Relaxed structures: P41212 MgAs4(100) on I-42d CuInS2(110)

2 cells of MgAs4(100) on 4 of CuInS2(110), with [010] along [001]; the film is strained by +2.8% and −1.9% in the plane and −0.5% along its normal. The learned potential PET-MAD placed the film on the substrate, for up to three pairs of terminations. DFT then relaxed up to 6 Å on each side of the interface, with the rest of the substrate held and the rest of the film rigid, and the same atoms of each slab alone.

The interface (144 As, 48 Cu, 48 In, 36 Mg and 96 S atoms), relaxed in r2SCAN+rVV10:
372
Lattice="-9.0945 6.3681 0 -8.9181 -12.7362 0 0 0 60.48" pbc="T T F"
S -7.872 -8.967 6.558
S -10.19 -2.599 6.558
S -3.413 -2.599 6.558
S -5.731 3.769 6.558
S -9.993 -11.894 6.681
S -12.311 -5.525 6.681
S -5.534 -5.525 6.681
S -7.852 0.843 6.681
In -14.345 -6.739 7.29
In -7.569 -6.739 7.29
In -9.886 -0.371 7.29
In -3.109 -0.371 7.29
Cu -9.772 -9.752 7.357
Cu -12.09 -3.384 7.357
Cu -5.313 -3.384 7.357
Cu -7.631 2.984 7.357
Cu -13.637 -9.424 8.539
Cu -6.86 -9.424 8.539
Cu -9.178 -3.056 8.539
Cu -2.401 -3.056 8.539
S -11.353 -8.82 8.627
S -13.671 -2.452 8.627
S -6.894 -2.452 8.627
S -9.212 3.916 8.627
In -17.945 -6.338 8.707
In -11.169 -6.338 8.707
In -13.486 0.03 8.707
In -6.71 0.03 8.707
S -15.683 -5.392 8.847
S -8.906 -5.392 8.847
S -11.224 0.976 8.847
S -4.447 0.976 8.847
S -14.557 -8.673 10.532
S -7.78 -8.673 10.532
S -10.098 -2.304 10.532
S -3.321 -2.304 10.532
In -10.101 -9.557 10.641
Cu -14.606 -6.369 10.641
Cu -7.829 -6.369 10.641
In -12.419 -3.189 10.641
In -5.642 -3.189 10.641
Cu -10.147 -0.001 10.641
Cu -3.37 -0.001 10.641
In -7.96 3.179 10.641
S -12.422 -5.664 10.766
S -5.645 -5.664 10.766
S -7.963 0.704 10.766
S -1.186 0.704 10.766
S -15.826 -5.665 12.478
S -9.049 -5.665 12.478
S -11.367 0.704 12.478
S -4.59 0.704 12.478
In -6.689 -9.552 12.591
Cu -11.236 -6.368 12.591
Cu -4.459 -6.368 12.591
In -9.006 -3.184 12.591
In -2.229 -3.184 12.591
Cu -6.777 0 12.591
Cu 0 0 12.591
In -4.547 3.184 12.591
S -11.149 -8.664 12.704
S -13.467 -2.296 12.704
S -6.69 -2.296 12.704
S -9.008 4.072 12.704
S -9.99 -11.848 14.422
S -12.308 -5.48 14.422
S -5.531 -5.48 14.422
S -7.849 0.888 14.422
Cu -10.077 -9.552 14.534
In -14.624 -6.368 14.534
In -7.847 -6.368 14.534
Cu -12.395 -3.184 14.534
Cu -5.618 -3.184 14.534
In -10.165 0 14.534
In -3.388 0 14.534
Cu -7.936 3.184 14.534
S -7.89 -8.849 14.647
S -10.208 -2.481 14.647
S -3.431 -2.481 14.647
S -5.749 3.888 14.647
S -11.279 -8.849 16.365
S -13.596 -2.481 16.365
S -6.819 -2.481 16.365
S -9.137 3.888 16.365
Cu -6.689 -9.552 16.478
In -11.236 -6.368 16.478
In -4.459 -6.368 16.478
Cu -9.006 -3.184 16.478
Cu -2.23 -3.184 16.478
In -6.777 0 16.478
In 0 0 16.478
Cu -4.547 3.184 16.478
S -15.696 -5.48 16.591
S -8.919 -5.48 16.591
S -11.237 0.888 16.591
S -4.461 0.888 16.591
S -14.537 -8.664 18.309
S -7.761 -8.664 18.309
S -10.078 -2.296 18.309
S -3.302 -2.296 18.309
In -10.077 -9.552 18.421
Cu -14.624 -6.368 18.421
Cu -7.847 -6.368 18.421
In -12.395 -3.184 18.421
In -5.618 -3.184 18.421
Cu -10.165 0 18.421
Cu -3.388 0 18.421
In -7.936 3.184 18.421
S -12.437 -5.665 18.534
S -5.661 -5.665 18.534
S -7.978 0.704 18.534
S -1.202 0.704 18.534
S -15.826 -5.665 20.252
S -9.049 -5.665 20.252
S -11.367 0.704 20.252
S -4.59 0.704 20.252
In -6.689 -9.552 20.365
Cu -11.236 -6.368 20.365
Cu -4.459 -6.368 20.365
In -9.006 -3.184 20.365
In -2.23 -3.184 20.365
Cu -6.777 0 20.365
Cu 0 0 20.365
In -4.547 3.184 20.365
S -11.149 -8.664 20.478
S -13.467 -2.296 20.478
S -6.69 -2.296 20.478
S -9.008 4.072 20.478
S -9.99 -11.848 22.196
S -12.308 -5.48 22.196
S -5.531 -5.48 22.196
S -7.849 0.888 22.196
Cu -10.077 -9.552 22.308
In -14.624 -6.368 22.308
In -7.847 -6.368 22.308
Cu -12.395 -3.184 22.308
Cu -5.618 -3.184 22.308
In -10.165 0 22.308
In -3.388 0 22.308
Cu -7.936 3.184 22.308
S -7.89 -8.849 22.421
S -10.208 -2.481 22.421
S -3.431 -2.481 22.421
S -5.749 3.888 22.421
S -6.878 -2.449 24.027
S -13.641 -2.526 24.125
S -11.25 -8.873 24.174
Cu -9.009 -3.259 24.212
In -13.509 -0.061 24.182
S -9.115 3.897 24.153
Cu -6.752 -9.56 24.321
Cu -13.474 -9.519 24.287
In -11.268 -6.396 24.253
Cu -2.211 -3.124 24.262
In -6.771 0.033 24.268
In -0.032 0.008 24.275
S -11.25 0.94 24.282
S -15.716 -5.496 24.378
S -8.932 -5.543 24.402
S -4.451 0.912 24.4
In -5.522 -3.237 25.932
S -10.162 -2.294 25.947
S -3.317 -2.142 26.012
Cu -10.094 0.003 26.047
S -14.597 -8.597 26.08
S -5.733 -5.708 26.142
In -9.974 -9.519 26.234
Cu -7.885 -6.559 26.194
In -12.449 -3.233 26.174
S -7.63 -8.812 26.333
S -12.533 -5.706 26.299
S -1.235 0.73 26.335
S -7.959 0.766 26.32
In -8.006 3.235 26.284
Cu -14.852 -6.279 26.354
Cu -3.501 0.147 26.407
Cu -11.029 -6.629 27.641
S -11.471 0.951 27.61
Cu -17.651 -6.459 27.655
S -6.864 -2.119 27.695
In -4.325 2.927 27.702
Cu -13.498 -0.084 27.84
In -9.045 -3.355 27.89
S -8.995 -5.82 28.067
In -2.355 -2.971 28.169
S -13.549 -2.306 28.232
S -11.134 -8.756 28.308
Cu -6.824 0.22 28.285
S -9.043 4.125 28.335
S -15.69 -5.804 28.359
S -4.535 0.648 28.402
In -6.913 -9.775 28.708
Mg -10.05 0.62 29.481
As -5.321 -5.269 29.67
Mg -5.604 -2.662 29.664
As -9.9 -1.956 29.874
As -12.964 -3.84 29.971
As -8.527 -7.014 30.074
As -7.729 1.353 30.193
As -3.277 -1.805 30.322
As -12.331 0.907 30.897
As -7.79 -2.209 31.028
Mg -4.117 0.68 31.116
Mg -8.48 3.702 31.265
As -10.485 -6.72 31.437
As -6.816 -5.905 31.421
As -14.923 -3.399 31.355
As -11.399 -2.8 31.52
As -13.128 -9.465 31.907
As -17.681 -6.376 31.879
As -3.403 -3.412 32.169
As -7.947 -0.082 32.157
As -9.687 -8.805 32.447
As -14.311 -5.63 32.38
As -7.751 -3.991 32.628
As -12.302 -0.803 32.601
As -5.717 -0.419 32.986
As -10.275 2.724 33.015
As -1.808 0 33.079
As -6.32 3.212 33.128
Mg -5.71 -7.75 33.324
Mg -10.217 -4.709 33.311
As -11.684 -9.142 33.847
As -16.281 -5.946 33.817
Mg -5.631 -2.938 33.99
Mg -10.171 0.203 33.993
As -12.701 -5.217 34.213
As -8.103 -8.416 34.299
As -1.423 -1.881 34.66
As -5.957 1.304 34.678
As -5.374 -5.49 34.815
As -9.919 -2.36 34.804
As -10.811 -11.164 34.933
As -15.358 -7.931 34.954
As -8.842 -6.309 35.256
As -13.389 -3.125 35.256
As -3.692 -1.927 35.485
As -8.239 1.257 35.485
As -7.734 -2.357 35.866
As -12.282 0.827 35.866
Mg -8.302 -10.546 35.972
Mg -12.849 -7.361 35.972
Mg -3.894 0.581 36.555
Mg -8.442 3.766 36.555
As -6.858 -5.94 36.675
As -11.405 -2.756 36.675
As -10.434 -6.708 37.048
As -14.981 -3.524 37.048
As -3.519 -3.551 37.282
As -8.066 -0.367 37.282
As -13.06 -9.6 37.487
As -17.607 -6.416 37.487
As -7.652 -3.904 37.738
As -12.199 -0.72 37.738
As -9.599 -8.782 37.942
As -14.147 -5.598 37.942
As -5.824 -0.431 38.171
As -10.371 2.753 38.171
As -1.781 0 38.544
As -6.329 3.184 38.544
Mg -5.591 -7.728 38.656
Mg -10.138 -4.544 38.656
Mg -5.621 -2.939 39.247
Mg -10.168 0.245 39.247
As -11.583 -9.155 39.363
As -16.13 -5.971 39.363
As -8.007 -8.381 39.732
As -12.554 -5.197 39.732
As -1.449 -1.988 39.966
As -5.996 1.196 39.966
As -5.375 -5.495 40.179
As -9.922 -2.311 40.179
As -10.781 -11.191 40.417
As -15.329 -8.007 40.417
As -8.842 -6.309 40.631
As -13.389 -3.125 40.631
As -3.692 -1.927 40.859
As -8.239 1.257 40.859
As -7.734 -2.357 41.241
As -12.282 0.827 41.241
Mg -8.302 -10.546 41.346
Mg -12.849 -7.361 41.346
Mg -3.894 0.581 41.929
Mg -8.442 3.766 41.929
As -6.858 -5.94 42.049
As -11.405 -2.756 42.049
As -10.434 -6.708 42.422
As -14.981 -3.524 42.422
As -3.519 -3.551 42.657
As -8.066 -0.367 42.657
As -13.06 -9.6 42.861
As -17.607 -6.416 42.861
As -7.652 -3.904 43.112
As -12.199 -0.72 43.112
As -9.599 -8.782 43.316
As -14.147 -5.598 43.316
As -5.824 -0.431 43.545
As -10.371 2.753 43.545
As -1.781 0 43.919
As -6.329 3.184 43.919
Mg -5.591 -7.728 44.031
Mg -10.138 -4.544 44.031
Mg -5.621 -2.939 44.621
Mg -10.168 0.245 44.621
As -11.583 -9.155 44.738
As -16.13 -5.971 44.738
As -8.007 -8.381 45.106
As -12.554 -5.197 45.106
As -1.449 -1.988 45.34
As -5.996 1.196 45.34
As -5.375 -5.495 45.553
As -9.922 -2.311 45.553
As -10.781 -11.191 45.792
As -15.329 -8.007 45.792
As -8.842 -6.309 46.005
As -13.389 -3.125 46.005
As -3.692 -1.927 46.234
As -8.239 1.257 46.234
As -7.734 -2.357 46.615
As -12.282 0.827 46.615
Mg -8.302 -10.546 46.721
Mg -12.849 -7.361 46.721
Mg -3.894 0.581 47.304
Mg -8.442 3.766 47.304
As -6.858 -5.94 47.424
As -11.405 -2.756 47.424
As -10.434 -6.708 47.797
As -14.981 -3.524 47.797
As -3.519 -3.551 48.031
As -8.066 -0.367 48.031
As -13.06 -9.6 48.236
As -17.607 -6.416 48.236
As -7.622 -3.894 48.486
As -12.169 -0.71 48.486
As -9.577 -8.786 48.609
As -14.125 -5.602 48.609
As -5.838 -0.415 48.943
As -10.385 2.769 48.943
Mg -5.537 -7.747 49.342
Mg -10.084 -4.563 49.342
As -1.757 0.016 49.349
As -6.304 3.2 49.349
Mg -5.596 -2.859 49.966
Mg -10.144 0.325 49.966
As -11.507 -9.237 50.067
As -16.054 -6.053 50.067
As -7.97 -8.287 50.331
As -12.517 -5.102 50.331
As -5.918 1.205 50.751
As -10.465 4.389 50.751
As -5.485 -5.461 51.046
As -10.032 -2.277 51.046
As -10.757 -11.221 51.251
As -15.304 -8.037 51.251
As -9.128 -6.439 51.413
As -13.675 -3.255 51.413
As -3.653 -1.762 51.568
As -8.201 1.422 51.568
Mg -8.135 -10.533 51.669
Mg -12.682 -7.349 51.669
As -7.725 -2.545 51.955
As -12.272 0.64 51.955
As -4.314 -3.694 52.708
As -8.861 -0.51 52.708
As -7.148 -5.954 52.808
As -11.696 -2.77 52.808
As -10.544 -7.285 53.218
As -15.091 -4.101 53.218
Mg -5.691 -8.004 53.734
Mg -10.239 -4.82 53.734
As -7.759 -3.902 53.975
As -12.306 -0.718 53.975

The strained slab of P41212 MgAs4(100) alone (144 As and 36 Mg atoms), relaxed in r2SCAN+rVV10:
180
Lattice="-9.0945 6.3681 0 -8.9181 -12.7362 0 0 0 38.4" pbc="T T F"
As -5.447 -5.366 6.828
As -9.993 -2.182 6.828
Mg -5.436 -2.709 7.075
Mg -9.984 0.474 7.076
As -3.16 -1.684 7.576
As -7.707 1.5 7.577
As -7.856 -2.081 8.016
As -12.404 1.103 8.015
As -8.993 -5.518 8.092
As -13.54 -2.335 8.092
As -6.702 -5.875 8.835
As -11.25 -2.691 8.835
Mg -3.833 0.371 9.134
Mg -8.38 3.555 9.135
As -10.598 -6.804 9.209
As -15.146 -3.619 9.209
As -3.474 -3.243 9.422
As -8.021 -0.059 9.423
As -12.988 -9.666 9.557
As -17.537 -6.482 9.558
As -7.754 -3.809 9.78
As -12.302 -0.625 9.779
As -9.586 -8.85 10.069
As -14.133 -5.664 10.069
As -5.894 -0.535 10.488
As -10.441 2.649 10.488
As -1.648 -0.069 10.755
As -6.194 3.116 10.755
Mg -5.65 -7.809 10.891
Mg -10.196 -4.625 10.891
As -11.574 -9.228 11.477
As -16.121 -6.043 11.477
Mg -5.598 -2.988 11.495
Mg -10.146 0.196 11.495
As -8.037 -8.398 11.89
As -12.583 -5.214 11.891
As -1.445 -2.039 12.214
As -5.992 1.145 12.214
As -5.385 -5.527 12.339
As -9.932 -2.343 12.339
As -10.738 -11.235 12.597
As -15.285 -8.05 12.597
As -8.848 -6.316 12.804
As -13.395 -3.132 12.804
As -3.698 -1.934 13.033
As -8.245 1.25 13.033
As -7.741 -2.364 13.414
As -12.288 0.82 13.414
Mg -8.308 -10.553 13.519
Mg -12.856 -7.369 13.519
Mg -3.901 0.574 14.103
Mg -8.448 3.759 14.103
As -6.864 -5.947 14.223
As -11.411 -2.763 14.223
As -10.441 -6.715 14.596
As -14.988 -3.531 14.596
As -3.525 -3.558 14.83
As -8.073 -0.374 14.83
As -13.066 -9.607 15.035
As -17.613 -6.423 15.035
As -7.659 -3.911 15.286
As -12.206 -0.727 15.286
As -9.606 -8.789 15.489
As -14.153 -5.605 15.489
As -5.83 -0.438 15.719
As -10.377 2.746 15.719
As -1.788 -0.007 16.092
As -6.335 3.177 16.092
Mg -5.597 -7.735 16.204
Mg -10.144 -4.551 16.204
Mg -5.627 -2.946 16.795
Mg -10.174 0.238 16.795
As -11.589 -9.162 16.911
As -16.136 -5.978 16.911
As -8.013 -8.388 17.279
As -12.56 -5.204 17.279
As -1.455 -1.995 17.514
As -6.003 1.189 17.514
As -5.381 -5.502 17.727
As -9.928 -2.318 17.727
As -10.788 -11.198 17.965
As -15.335 -8.014 17.965
As -8.848 -6.316 18.178
As -13.395 -3.132 18.178
As -3.698 -1.934 18.407
As -8.245 1.25 18.407
As -7.741 -2.364 18.789
As -12.288 0.82 18.789
Mg -8.308 -10.553 18.894
Mg -12.856 -7.369 18.894
Mg -3.901 0.574 19.477
Mg -8.448 3.759 19.477
As -6.864 -5.947 19.597
As -11.411 -2.763 19.597
As -10.441 -6.715 19.97
As -14.988 -3.531 19.97
As -3.525 -3.558 20.204
As -8.073 -0.374 20.204
As -13.066 -9.607 20.409
As -17.613 -6.423 20.409
As -7.659 -3.911 20.66
As -12.206 -0.727 20.66
As -9.606 -8.789 20.864
As -14.153 -5.605 20.864
As -5.83 -0.438 21.093
As -10.377 2.746 21.093
As -1.788 -0.007 21.466
As -6.335 3.177 21.466
Mg -5.597 -7.735 21.578
Mg -10.144 -4.551 21.578
Mg -5.627 -2.946 22.169
Mg -10.174 0.238 22.169
As -11.589 -9.162 22.285
As -16.136 -5.978 22.285
As -8.013 -8.388 22.654
As -12.56 -5.204 22.654
As -1.455 -1.995 22.888
As -6.003 1.189 22.888
As -5.381 -5.502 23.101
As -9.928 -2.318 23.101
As -10.788 -11.198 23.34
As -15.335 -8.014 23.34
As -8.848 -6.316 23.553
As -13.395 -3.132 23.553
As -3.698 -1.934 23.782
As -8.245 1.25 23.782
As -7.741 -2.364 24.163
As -12.288 0.82 24.163
Mg -8.308 -10.553 24.268
Mg -12.856 -7.369 24.268
Mg -3.901 0.574 24.852
Mg -8.448 3.759 24.852
As -6.864 -5.947 24.971
As -11.411 -2.763 24.971
As -10.441 -6.715 25.345
As -14.988 -3.531 25.345
As -3.525 -3.558 25.579
As -8.073 -0.374 25.579
As -13.066 -9.607 25.784
As -17.613 -6.423 25.784
As -7.628 -3.901 26.033
As -12.175 -0.717 26.033
As -9.584 -8.793 26.157
As -14.131 -5.609 26.157
As -5.844 -0.422 26.491
As -10.392 2.762 26.491
Mg -5.543 -7.754 26.89
Mg -10.09 -4.57 26.89
As -1.763 0.008 26.897
As -6.31 3.193 26.897
Mg -5.603 -2.866 27.514
Mg -10.15 0.318 27.514
As -11.514 -9.244 27.615
As -16.061 -6.06 27.615
As -7.977 -8.294 27.879
As -12.524 -5.11 27.879
As -5.924 1.198 28.299
As -10.471 4.382 28.299
As -5.491 -5.468 28.594
As -10.038 -2.284 28.594
As -10.763 -11.228 28.799
As -15.31 -8.044 28.799
As -9.134 -6.446 28.961
As -13.681 -3.262 28.961
As -3.66 -1.769 29.116
As -8.207 1.415 29.116
Mg -8.141 -10.54 29.217
Mg -12.689 -7.356 29.217
As -7.731 -2.552 29.503
As -12.278 0.632 29.503
As -4.32 -3.701 30.256
As -8.867 -0.517 30.256
As -7.155 -5.961 30.356
As -11.702 -2.777 30.356
As -10.55 -7.292 30.765
As -15.097 -4.108 30.765
Mg -5.698 -8.011 31.282
Mg -10.245 -4.827 31.282
As -7.765 -3.909 31.523
As -12.312 -0.725 31.523

The interface (144 As, 48 Cu, 48 In, 36 Mg and 96 S atoms), relaxed in r2SCAN+rVV10:
372
Lattice="-9.0945 6.3681 0 -8.9181 -12.7362 0 0 0 64" pbc="T T F"
S -7.872 -8.967 7.727
S -10.19 -2.599 7.727
S -3.413 -2.599 7.727
S -5.731 3.769 7.727
S -9.993 -11.894 7.851
S -12.311 -5.525 7.851
S -5.534 -5.525 7.851
S -7.852 0.843 7.851
Cu -9.772 -9.752 8.527
In -14.345 -6.739 8.459
In -7.569 -6.739 8.459
Cu -12.09 -3.384 8.527
Cu -5.313 -3.384 8.527
In -9.886 -0.371 8.459
In -3.109 -0.371 8.459
Cu -7.631 2.984 8.527
Cu -13.637 -9.424 9.709
Cu -6.86 -9.424 9.709
Cu -9.178 -3.056 9.709
Cu -2.401 -3.056 9.709
S -11.353 -8.82 9.796
S -13.671 -2.452 9.796
S -6.894 -2.452 9.796
S -9.212 3.916 9.796
In -17.945 -6.338 9.876
In -11.169 -6.338 9.876
In -13.486 0.03 9.876
In -6.71 0.03 9.876
S -15.683 -5.392 10.016
S -8.906 -5.392 10.016
S -11.224 0.976 10.016
S -4.447 0.976 10.016
S -14.557 -8.673 11.702
S -7.78 -8.673 11.702
S -10.098 -2.304 11.702
S -3.321 -2.304 11.702
In -10.101 -9.557 11.811
Cu -14.606 -6.369 11.811
Cu -7.829 -6.369 11.811
In -12.419 -3.189 11.811
In -5.642 -3.189 11.811
Cu -10.147 -0.001 11.811
Cu -3.37 -0.001 11.811
In -7.96 3.179 11.811
S -12.422 -5.664 11.936
S -5.645 -5.664 11.936
S -7.963 0.704 11.936
S -1.186 0.704 11.936
S -15.826 -5.665 13.648
S -9.049 -5.665 13.648
S -11.367 0.704 13.648
S -4.59 0.704 13.648
In -6.689 -9.552 13.761
Cu -11.236 -6.368 13.761
Cu -4.459 -6.368 13.761
In -9.006 -3.184 13.761
In -2.229 -3.184 13.761
Cu -6.777 0 13.761
Cu 0 0 13.761
In -4.547 3.184 13.761
S -11.149 -8.664 13.873
S -13.467 -2.296 13.873
S -6.69 -2.296 13.873
S -9.008 4.072 13.873
S -9.99 -11.848 15.591
S -12.308 -5.48 15.591
S -5.531 -5.48 15.591
S -7.849 0.888 15.591
Cu -10.077 -9.552 15.704
In -14.624 -6.368 15.704
In -7.847 -6.368 15.704
Cu -12.395 -3.184 15.704
Cu -5.618 -3.184 15.704
In -10.165 0 15.704
In -3.388 0 15.704
Cu -7.936 3.184 15.704
S -7.89 -8.849 15.817
S -10.208 -2.481 15.817
S -3.431 -2.481 15.817
S -5.749 3.888 15.817
S -11.279 -8.849 17.535
S -13.596 -2.481 17.535
S -6.819 -2.481 17.535
S -9.137 3.888 17.535
Cu -6.689 -9.552 17.648
In -11.236 -6.368 17.648
In -4.459 -6.368 17.648
Cu -9.006 -3.184 17.648
Cu -2.23 -3.184 17.648
In -6.777 0 17.648
In 0 0 17.648
Cu -4.547 3.184 17.648
S -15.696 -5.48 17.761
S -8.919 -5.48 17.761
S -11.237 0.888 17.761
S -4.461 0.888 17.761
S -14.537 -8.664 19.478
S -7.761 -8.664 19.478
S -10.078 -2.296 19.478
S -3.302 -2.296 19.478
In -10.077 -9.552 19.591
Cu -14.624 -6.368 19.591
Cu -7.847 -6.368 19.591
In -12.395 -3.184 19.591
In -5.618 -3.184 19.591
Cu -10.165 0 19.591
Cu -3.388 0 19.591
In -7.936 3.184 19.591
S -12.437 -5.665 19.704
S -5.661 -5.665 19.704
S -7.978 0.704 19.704
S -1.202 0.704 19.704
S -15.826 -5.665 21.422
S -9.049 -5.665 21.422
S -11.367 0.704 21.422
S -4.59 0.704 21.422
In -6.689 -9.552 21.535
Cu -11.236 -6.368 21.535
Cu -4.459 -6.368 21.535
In -9.006 -3.184 21.535
In -2.23 -3.184 21.535
Cu -6.777 0 21.535
Cu 0 0 21.535
In -4.547 3.184 21.535
S -11.149 -8.664 21.648
S -13.467 -2.296 21.648
S -6.69 -2.296 21.648
S -9.008 4.072 21.648
S -9.99 -11.848 23.365
S -12.308 -5.48 23.365
S -5.531 -5.48 23.365
S -7.849 0.888 23.365
Cu -10.077 -9.552 23.478
In -14.624 -6.368 23.478
In -7.847 -6.368 23.478
Cu -12.395 -3.184 23.478
Cu -5.618 -3.184 23.478
In -10.165 0 23.478
In -3.388 0 23.478
Cu -7.936 3.184 23.478
S -7.89 -8.849 23.591
S -10.208 -2.481 23.591
S -3.431 -2.481 23.591
S -5.749 3.888 23.591
S -11.362 -8.874 25.224
S -13.618 -2.424 25.225
Cu -15.725 -3.286 25.326
S -6.763 -2.458 25.344
S -9.146 3.86 25.344
In -11.19 -6.42 25.374
In -4.425 -6.305 25.413
Cu -8.957 -3.081 25.426
S -15.733 -5.534 25.509
S -8.935 -5.387 25.457
Cu -2.283 -3.161 25.521
In -6.804 0.031 25.472
In -0.062 -0.032 25.465
Cu -4.643 3.182 25.508
S -11.191 0.878 25.588
S -4.465 0.884 25.569
S -7.863 -8.631 26.937
In -12.215 -3.134 27.111
In -10.118 -9.648 27.214
Cu -7.783 -6.354 27.152
S -9.939 -2.286 27.334
S -3.433 -2.235 27.316
S -14.491 -8.635 27.402
Cu -14.704 -6.361 27.395
S -12.493 -5.599 27.354
In -7.882 3.272 27.439
S -5.624 -5.659 27.476
In -5.771 -3.15 27.548
S -8.029 0.759 27.523
Cu -10.27 0.045 27.604
Cu -3.55 0.123 27.581
S -1.261 0.661 27.554
Cu -10.86 -6.366 28.621
Cu -13.098 -0.135 28.76
Cu -6.573 -0.275 28.928
In -11.061 2.933 28.879
In -6.617 -9.145 28.972
S -11.277 -8.588 29.105
S -15.815 -5.294 29.071
S -8.734 -6.019 29.159
S -13.259 -2.388 29.191
In -9.203 -3.609 29.402
S -9.04 4.212 29.434
Cu -8.823 -12.541 29.465
S -4.643 0.66 29.483
S -6.94 -2.405 29.593
S -11.238 0.663 29.584
In -4.644 3.101 29.613
Mg -13.65 -5.005 30.194
Mg -9.403 -8.331 30.657
As -11.224 -4.211 31.116
As -6.908 -7.798 31.222
As -9.418 -10.973 31.286
As -14.009 -7.513 31.331
As -10.581 -6.411 31.989
As -15.09 -3.523 32.07
As -2.742 1.85 32.343
As -7.338 4.984 32.357
Mg -6.511 -5.777 32.973
Mg -11.121 -2.553 33.136
As -8.024 -10.553 33.249
As -12.565 -7.167 33.265
As -8.975 -6.353 33.768
As -13.564 -3.217 33.877
As -6.925 3.111 33.883
As -6.286 -3.324 34.031
As -2.457 0.062 33.976
As -10.866 -0.091 34.057
As -11.725 -9.258 34.203
As -16.294 -6.222 34.267
As -9.709 -4.292 34.722
As -14.306 -1.119 34.701
As -4.642 -0.021 34.678
As -9.079 3.175 34.681
As -4.072 -3.519 35.091
As -8.638 -0.343 35.085
Mg -9.249 -8.645 35.194
Mg -13.845 -5.461 35.287
Mg -4.811 2.584 35.843
Mg -9.399 5.754 35.858
As -7.663 -3.89 35.98
As -12.253 -0.693 35.976
As -6.867 -7.923 36.395
As -11.388 -4.746 36.389
As -4.438 -1.589 36.559
As -8.973 1.594 36.551
As -9.435 -10.817 36.776
As -13.979 -7.647 36.792
As -4.047 -5.045 37.005
As -8.579 -1.872 36.997
As -10.511 -6.82 37.237
As -15.058 -3.636 37.237
As -2.196 -1.651 37.466
As -6.743 1.533 37.466
As -11.619 -10.772 37.848
As -16.166 -7.588 37.848
Mg -6.504 -5.768 37.953
Mg -11.051 -2.584 37.953
Mg -6.541 -0.975 38.536
Mg -11.088 2.209 38.536
As -7.948 -10.374 38.656
As -12.495 -7.19 38.656
As -8.919 -6.421 39.029
As -13.466 -3.237 39.029
As -2.369 -0.027 39.264
As -6.916 3.157 39.264
As -6.293 -3.53 39.468
As -10.84 -0.346 39.468
As -11.701 -9.226 39.719
As -16.248 -6.042 39.719
As -9.754 -4.348 39.923
As -14.301 -1.164 39.923
As -4.611 0.038 40.152
As -9.159 3.222 40.152
As -4.106 -3.577 40.526
As -8.654 -0.393 40.526
Mg -9.215 -8.586 40.637
Mg -13.762 -5.402 40.637
Mg -4.814 2.545 41.228
Mg -9.361 5.729 41.228
As -7.77 -3.975 41.344
As -12.318 -0.791 41.344
As -6.799 -7.933 41.713
As -11.346 -4.749 41.713
As -4.439 -1.59 41.947
As -8.986 1.594 41.947
As -9.431 -10.819 42.16
As -13.978 -7.635 42.16
As -4.024 -5.123 42.399
As -8.572 -1.939 42.399
As -10.511 -6.82 42.612
As -15.058 -3.636 42.612
As -2.196 -1.651 42.84
As -6.743 1.533 42.84
As -11.619 -10.772 43.222
As -16.166 -7.588 43.222
Mg -6.504 -5.768 43.327
Mg -11.051 -2.584 43.327
Mg -6.541 -0.975 43.911
Mg -11.088 2.209 43.911
As -7.948 -10.374 44.03
As -12.495 -7.19 44.03
As -8.919 -6.421 44.404
As -13.466 -3.237 44.404
As -2.369 -0.027 44.638
As -6.916 3.157 44.638
As -6.293 -3.53 44.843
As -10.84 -0.346 44.843
As -11.701 -9.226 45.094
As -16.248 -6.042 45.094
As -9.754 -4.348 45.297
As -14.301 -1.164 45.297
As -4.611 0.038 45.526
As -9.159 3.222 45.526
As -4.106 -3.577 45.9
As -8.654 -0.393 45.9
Mg -9.215 -8.586 46.012
Mg -13.762 -5.402 46.012
Mg -4.814 2.545 46.603
Mg -9.361 5.729 46.603
As -7.77 -3.975 46.719
As -12.318 -0.791 46.719
As -6.799 -7.933 47.087
As -11.346 -4.749 47.087
As -4.439 -1.59 47.322
As -8.986 1.594 47.322
As -9.431 -10.819 47.535
As -13.978 -7.635 47.535
As -4.024 -5.123 47.773
As -8.572 -1.939 47.773
As -10.511 -6.82 47.986
As -15.058 -3.636 47.986
As -2.196 -1.651 48.215
As -6.743 1.533 48.215
As -11.619 -10.772 48.597
As -16.166 -7.588 48.597
Mg -6.504 -5.768 48.702
Mg -11.051 -2.584 48.702
Mg -6.541 -0.975 49.285
Mg -11.088 2.209 49.285
As -7.948 -10.374 49.405
As -12.495 -7.19 49.405
As -8.919 -6.421 49.778
As -13.466 -3.237 49.778
As -2.369 -0.027 50.012
As -6.916 3.157 50.012
As -6.293 -3.53 50.217
As -10.84 -0.346 50.217
As -11.711 -9.22 50.455
As -16.259 -6.036 50.455
As -9.76 -4.34 50.666
As -14.308 -1.156 50.666
As -4.62 0.082 50.846
As -9.167 3.266 50.846
As -4.084 -3.671 51.236
As -8.631 -0.487 51.236
Mg -9.289 -8.558 51.426
Mg -13.836 -5.374 51.426
Mg -4.791 2.605 52.004
Mg -9.339 5.789 52.004
As -7.768 -4.018 52.111
As -12.315 -0.833 52.111
As -6.781 -8.011 52.427
As -11.329 -4.827 52.427
As -4.399 -1.632 52.53
As -8.947 1.552 52.53
As -9.449 -10.788 52.942
As -13.996 -7.604 52.942
As -4.059 -5.168 53.154
As -8.606 -1.984 53.154
As -10.529 -6.832 53.254
As -15.077 -3.648 53.254
As -2.227 -1.608 53.505
As -6.774 1.576 53.505
As -11.657 -10.747 53.935
As -16.204 -7.563 53.935
Mg -6.377 -0.918 54.221
Mg -10.925 2.267 54.221
As -7.86 -10.344 54.755
As -12.407 -7.16 54.755
As -2.727 -0.078 55.33
As -7.274 3.107 55.33
As -11.662 -9.219 55.825
As -16.209 -6.035 55.825
Mg -4.955 2.151 56.205
Mg -9.503 5.335 56.205
As -4.868 -0.427 56.327
As -9.416 2.757 56.327
